Relaxed crystal structures

Sc4Be3Si5 (P-6m2), relaxed in r2SCAN:
{"group": "P-6m2", "cell": {"a": 7.564, "c": 3.729}, "sites": [["Sc", "1c", "1/3", "2/3", 0], ["Sc", "3j", 0.8318, 0.1682, 0], ["Be", "3k", 0.5025, 0.4975, 0.5], ["Si", "1b", 0, 0, 0.5], ["Si", "1f", "2/3", "1/3", 0.5], ["Si", "3k", 0.1741, 0.8259, 0.5]]}

ScBeSi (P4/nmm), relaxed in r2SCAN:
{"group": "P4/nmm", "origin": 2, "cell": {"a": 3.727, "c": 6.368}, "sites": [["Sc", "2c", 0.25, 0.25, 0.6655], ["Be", "2a", 0.75, 0.25, 0], ["Si", "2c", 0.25, 0.25, 0.2227]]}
